Relaxed structures from a DFT study of the etch step *Re + *F → ReF(g) (the Re is an adatom, and takes F from the terrace) on Re(0001) with 1.0 F per nm² on its terrace

They can include metastable forms and reference structures, such as a clean host or a free molecule. Learned potentials proposed many of the starting structures, and made any amorphous part.

A slab (1 F and 65 Re atoms), relaxed in r2SCAN+rVV10 with the first 32 atoms held:
66
Lattice="11.006 0 0 -5.503 9.5315 0 0 0 22.5" pbc="T T F"
Re 0 1.589 6
Re 2.752 1.589 6
Re 5.503 1.589 6
Re 8.255 1.589 6
Re -1.376 3.971 6
Re 1.376 3.971 6
Re 4.127 3.971 6
Re 6.879 3.971 6
Re -2.752 6.354 6
Re 0 6.354 6
Re 2.752 6.354 6
Re 5.503 6.354 6
Re -4.127 8.737 6
Re -1.376 8.737 6
Re 1.376 8.737 6
Re 4.127 8.737 6
Re 1.376 0.794 8.226
Re 4.127 0.794 8.226
Re 6.879 0.794 8.226
Re 9.63 0.794 8.226
Re 0 3.177 8.226
Re 2.752 3.177 8.226
Re 5.503 3.177 8.226
Re 8.255 3.177 8.226
Re -1.376 5.56 8.226
Re 1.376 5.56 8.226
Re 4.127 5.56 8.226
Re 6.879 5.56 8.226
Re -2.752 7.943 8.226
Re 0 7.943 8.226
Re 2.752 7.943 8.226
Re 5.503 7.943 8.226
Re -0.027 1.574 10.536
Re 2.75 1.587 10.509
Re 5.5 1.591 10.497
Re 8.272 1.567 10.548
Re -1.38 3.974 10.503
Re 1.377 3.966 10.485
Re 4.116 3.968 10.505
Re 6.886 3.972 10.512
Re -2.752 6.357 10.51
Re -0.004 6.368 10.504
Re 5.506 6.368 10.485
Re -4.116 8.741 10.503
Re -1.381 8.744 10.529
Re 1.359 8.729 10.474
Re 4.14 8.747 10.495
Re 2.749 6.353 10.581
Re 1.386 0.803 12.59
Re 4.126 0.796 12.608
Re 6.856 0.822 12.578
Re 0.007 3.18 12.569
Re 2.746 3.188 12.598
Re 5.511 3.165 12.597
Re 8.239 3.19 12.587
Re -1.389 5.553 12.593
Re 6.891 5.569 12.596
Re -2.763 7.944 12.614
Re 0.009 7.943 12.597
Re 5.499 7.943 12.577
Re 1.326 5.536 12.718
Re 4.192 5.548 12.716
Re 2.759 8.046 12.681
Re 9.646 0.804 12.92
Re 2.746 6.411 14.428
F 9.682 1.083 14.8

A slab (1 F and 65 Re atoms), relaxed in r2SCAN+rVV10 with the first 32 atoms held:
66
Lattice="11.006 0 0 -5.503 9.5315 0 0 0 22.5" pbc="T T F"
Re 0 1.589 6
Re 2.752 1.589 6
Re 5.503 1.589 6
Re 8.255 1.589 6
Re -1.376 3.971 6
Re 1.376 3.971 6
Re 4.127 3.971 6
Re 6.879 3.971 6
Re -2.752 6.354 6
Re 0 6.354 6
Re 2.752 6.354 6
Re 5.503 6.354 6
Re -4.127 8.737 6
Re -1.376 8.737 6
Re 1.376 8.737 6
Re 4.127 8.737 6
Re 1.376 0.794 8.226
Re 4.127 0.794 8.226
Re 6.879 0.794 8.226
Re 9.63 0.794 8.226
Re 0 3.177 8.226
Re 2.752 3.177 8.226
Re 5.503 3.177 8.226
Re 8.255 3.177 8.226
Re -1.376 5.56 8.226
Re 1.376 5.56 8.226
Re 4.127 5.56 8.226
Re 6.879 5.56 8.226
Re -2.752 7.943 8.226
Re 0 7.943 8.226
Re 2.752 7.943 8.226
Re 5.503 7.943 8.226
Re -0.002 1.586 10.516
Re 2.75 1.587 10.476
Re 5.506 1.585 10.514
Re 8.25 1.587 10.53
Re -1.379 3.97 10.509
Re 6.881 3.976 10.505
Re 5.504 6.349 10.471
Re -2.758 6.354 10.512
Re -0.001 6.358 10.48
Re -4.127 8.737 10.513
Re -1.374 8.733 10.52
Re 4.123 8.741 10.516
Re 1.375 3.972 10.571
Re 4.126 3.974 10.554
Re 2.747 6.361 10.569
Re 1.371 8.743 10.555
Re 1.365 0.778 12.611
Re 4.106 0.798 12.598
Re 9.657 0.814 12.603
Re 6.874 0.866 12.641
Re -0.026 3.184 12.621
Re 5.517 3.168 12.591
Re 8.25 3.178 12.591
Re -1.38 5.56 12.589
Re 6.88 5.557 12.609
Re -2.748 7.94 12.595
Re -0.038 7.914 12.63
Re 2.82 7.933 12.645
Re 5.5 7.948 12.589
Re 2.756 3.094 12.721
Re 1.316 5.561 12.733
Re 4.163 5.61 12.72
F 1.397 8.783 14.12
Re 2.757 4.724 14.471

A slab (1 F and 65 Re atoms), relaxed in r2SCAN+rVV10 with the first 32 atoms held:
66
Lattice="11.006 0 0 -5.503 9.5315 0 0 0 22.5" pbc="T T F"
Re 0 1.589 6
Re 2.752 1.589 6
Re 5.503 1.589 6
Re 8.255 1.589 6
Re -1.376 3.971 6
Re 1.376 3.971 6
Re 4.127 3.971 6
Re 6.879 3.971 6
Re -2.752 6.354 6
Re 0 6.354 6
Re 2.752 6.354 6
Re 5.503 6.354 6
Re -4.127 8.737 6
Re -1.376 8.737 6
Re 1.376 8.737 6
Re 4.127 8.737 6
Re 1.376 0.794 8.226
Re 4.127 0.794 8.226
Re 6.879 0.794 8.226
Re 9.63 0.794 8.226
Re 0 3.177 8.226
Re 2.752 3.177 8.226
Re 5.503 3.177 8.226
Re 8.255 3.177 8.226
Re -1.376 5.56 8.226
Re 1.376 5.56 8.226
Re 4.127 5.56 8.226
Re 6.879 5.56 8.226
Re -2.752 7.943 8.226
Re 0 7.943 8.226
Re 2.752 7.943 8.226
Re 5.503 7.943 8.226
Re -0.004 1.588 10.502
Re 2.752 1.586 10.513
Re 5.506 1.588 10.501
Re 8.254 1.59 10.526
Re -1.378 3.973 10.522
Re 1.39 3.964 10.489
Re 4.113 3.963 10.49
Re 6.882 3.974 10.522
Re -2.752 6.355 10.545
Re -0.004 6.364 10.498
Re 5.508 6.364 10.498
Re -4.121 8.737 10.526
Re -1.382 8.737 10.526
Re 1.364 8.73 10.503
Re 4.139 8.729 10.503
Re 2.751 6.354 10.588
Re 1.377 0.788 12.598
Re 4.126 0.788 12.597
Re 6.859 0.816 12.607
Re 9.649 0.817 12.607
Re 8.255 3.15 12.61
Re -0.01 3.169 12.58
Re 2.751 3.173 12.601
Re 5.513 3.169 12.579
Re -1.339 5.538 12.624
Re 6.841 5.538 12.625
Re -2.751 8 12.65
Re 0.041 7.958 12.6
Re 5.463 7.959 12.6
Re 1.317 5.525 12.701
Re 4.186 5.525 12.698
Re 2.752 8.011 12.734
F -2.751 6.351 14.136
Re 2.752 6.339 14.443

A molecule (1 F and 1 Re atoms, net moment 4 μB), relaxed in r2SCAN+rVV10:
2
pbc="F F F"
Re 0.722 -0.465 -0.313
F -0.722 0.465 0.313

A molecule (1 F and 1 Re atoms, net moment 6 μB), relaxed in r2SCAN+rVV10:
2
pbc="F F F"
Re -0.021 0.04 -0.989
F 0.021 -0.04 0.989

A slab (1 F and 65 Re atoms), relaxed in r2SCAN+rVV10 with the first 32 atoms held:
66
Lattice="11.006 0 0 -5.503 9.5315 0 0 0 22.5" pbc="T T F"
Re 0 1.589 6
Re 2.752 1.589 6
Re 5.503 1.589 6
Re 8.255 1.589 6
Re -1.376 3.971 6
Re 1.376 3.971 6
Re 4.127 3.971 6
Re 6.879 3.971 6
Re -2.752 6.354 6
Re 0 6.354 6
Re 2.752 6.354 6
Re 5.503 6.354 6
Re -4.127 8.737 6
Re -1.376 8.737 6
Re 1.376 8.737 6
Re 4.127 8.737 6
Re 1.376 0.794 8.226
Re 4.127 0.794 8.226
Re 6.879 0.794 8.226
Re 9.63 0.794 8.226
Re 0 3.177 8.226
Re 2.752 3.177 8.226
Re 5.503 3.177 8.226
Re 8.255 3.177 8.226
Re -1.376 5.56 8.226
Re 1.376 5.56 8.226
Re 4.127 5.56 8.226
Re 6.879 5.56 8.226
Re -2.752 7.943 8.226
Re 0 7.943 8.226
Re 2.752 7.943 8.226
Re 5.503 7.943 8.226
Re 0.002 1.587 10.506
Re 2.751 1.583 10.524
Re 5.5 1.587 10.505
Re 8.254 1.588 10.526
Re -1.376 3.971 10.526
Re 1.386 3.963 10.492
Re 4.118 3.962 10.491
Re 6.879 3.971 10.526
Re -2.752 6.357 10.506
Re -0.002 6.367 10.491
Re 5.506 6.367 10.491
Re -4.123 8.74 10.524
Re -1.381 8.74 10.524
Re 1.363 8.733 10.491
Re 4.14 8.733 10.491
Re 2.751 6.354 10.608
Re 1.38 0.792 12.615
Re 4.123 0.792 12.615
Re 6.868 0.81 12.599
Re 9.641 0.81 12.599
Re -0.008 3.16 12.599
Re 2.751 3.196 12.592
Re 5.511 3.16 12.599
Re 8.254 3.177 12.616
Re -1.395 5.561 12.599
Re 6.898 5.561 12.599
Re -2.752 7.948 12.615
Re 0.017 7.933 12.592
Re 5.486 7.933 12.592
Re 1.317 5.526 12.722
Re 4.187 5.525 12.72
Re 2.751 8.012 12.72
Re 2.754 6.356 14.498
F 2.745 6.349 16.374

A slab (1 F and 65 Re atoms), relaxed in r2SCAN+rVV10 with the first 32 atoms held:
66
Lattice="11.006 0 0 -5.503 9.5315 0 0 0 22.5" pbc="T T F"
Re 0 1.589 6
Re 2.752 1.589 6
Re 5.503 1.589 6
Re 8.255 1.589 6
Re -1.376 3.971 6
Re 1.376 3.971 6
Re 4.127 3.971 6
Re 6.879 3.971 6
Re -2.752 6.354 6
Re 0 6.354 6
Re 2.752 6.354 6
Re 5.503 6.354 6
Re -4.127 8.737 6
Re -1.376 8.737 6
Re 1.376 8.737 6
Re 4.127 8.737 6
Re 1.376 0.794 8.226
Re 4.127 0.794 8.226
Re 6.879 0.794 8.226
Re 9.63 0.794 8.226
Re 0 3.177 8.226
Re 2.752 3.177 8.226
Re 5.503 3.177 8.226
Re 8.255 3.177 8.226
Re -1.376 5.56 8.226
Re 1.376 5.56 8.226
Re 4.127 5.56 8.226
Re 6.879 5.56 8.226
Re -2.752 7.943 8.226
Re 0 7.943 8.226
Re 2.752 7.943 8.226
Re 5.503 7.943 8.226
Re -0.002 1.586 10.514
Re 2.752 1.588 10.483
Re 5.505 1.586 10.514
Re 8.255 1.589 10.523
Re -1.38 3.971 10.514
Re 6.882 3.971 10.515
Re -2.752 6.357 10.514
Re 0 6.354 10.482
Re 5.503 6.354 10.481
Re -4.125 8.736 10.514
Re -1.378 8.736 10.514
Re 1.374 8.741 10.514
Re 4.129 8.741 10.515
Re 1.376 3.971 10.563
Re 4.127 3.971 10.563
Re 2.751 6.354 10.564
Re 1.37 0.787 12.606
Re 4.133 0.787 12.606
Re 6.882 0.796 12.605
Re 9.627 0.796 12.605
Re -0.01 3.171 12.61
Re 5.513 3.171 12.61
Re 8.254 3.173 12.605
Re -1.386 5.558 12.606
Re 6.889 5.559 12.606
Re -2.751 7.943 12.607
Re -0.004 7.952 12.606
Re 2.751 7.954 12.611
Re 5.507 7.952 12.606
Re 2.751 3.112 12.715
Re 1.317 5.593 12.715
Re 4.188 5.594 12.714
Re 2.755 4.772 14.512
F 2.76 4.783 16.382

A slab (1 F and 65 Re atoms), relaxed in r2SCAN+rVV10 with the first 32 atoms held:
66
Lattice="11.006 0 0 -5.503 9.5315 0 0 0 22.5" pbc="T T F"
Re 0 1.589 6
Re 2.752 1.589 6
Re 5.503 1.589 6
Re 8.255 1.589 6
Re -1.376 3.971 6
Re 1.376 3.971 6
Re 4.127 3.971 6
Re 6.879 3.971 6
Re -2.752 6.354 6
Re 0 6.354 6
Re 2.752 6.354 6
Re 5.503 6.354 6
Re -4.127 8.737 6
Re -1.376 8.737 6
Re 1.376 8.737 6
Re 4.127 8.737 6
Re 1.376 0.794 8.226
Re 4.127 0.794 8.226
Re 6.879 0.794 8.226
Re 9.63 0.794 8.226
Re 0 3.177 8.226
Re 2.752 3.177 8.226
Re 5.503 3.177 8.226
Re 8.255 3.177 8.226
Re -1.376 5.56 8.226
Re 1.376 5.56 8.226
Re 4.127 5.56 8.226
Re 6.879 5.56 8.226
Re -2.752 7.943 8.226
Re 0 7.943 8.226
Re 2.752 7.943 8.226
Re 5.503 7.943 8.226
Re 0 1.589 10.526
Re 2.761 1.58 10.491
Re 5.493 1.58 10.492
Re 8.254 1.589 10.526
Re -1.376 3.974 10.505
Re 1.373 3.984 10.491
Re 6.881 3.984 10.491
Re -2.747 6.357 10.524
Re -0.005 6.357 10.524
Re 2.739 6.35 10.492
Re 5.515 6.35 10.491
Re -4.125 8.736 10.505
Re -1.376 8.732 10.524
Re 1.373 8.736 10.505
Re 4.127 8.737 10.526
Re 4.127 3.972 10.607
Re 1.367 0.777 12.599
Re 4.127 0.814 12.592
Re 6.887 0.777 12.599
Re 9.63 0.794 12.616
Re -0.02 3.178 12.599
Re 8.273 3.178 12.599
Re -1.376 5.565 12.615
Re 1.393 5.55 12.592
Re 6.862 5.55 12.592
Re -2.747 7.941 12.615
Re -0.004 7.941 12.615
Re 2.74 7.959 12.599
Re 5.513 7.958 12.599
Re 2.691 3.142 12.721
Re 5.563 3.143 12.72
Re 4.127 5.629 12.721
Re 4.126 3.971 14.497
F 4.11 3.966 16.373
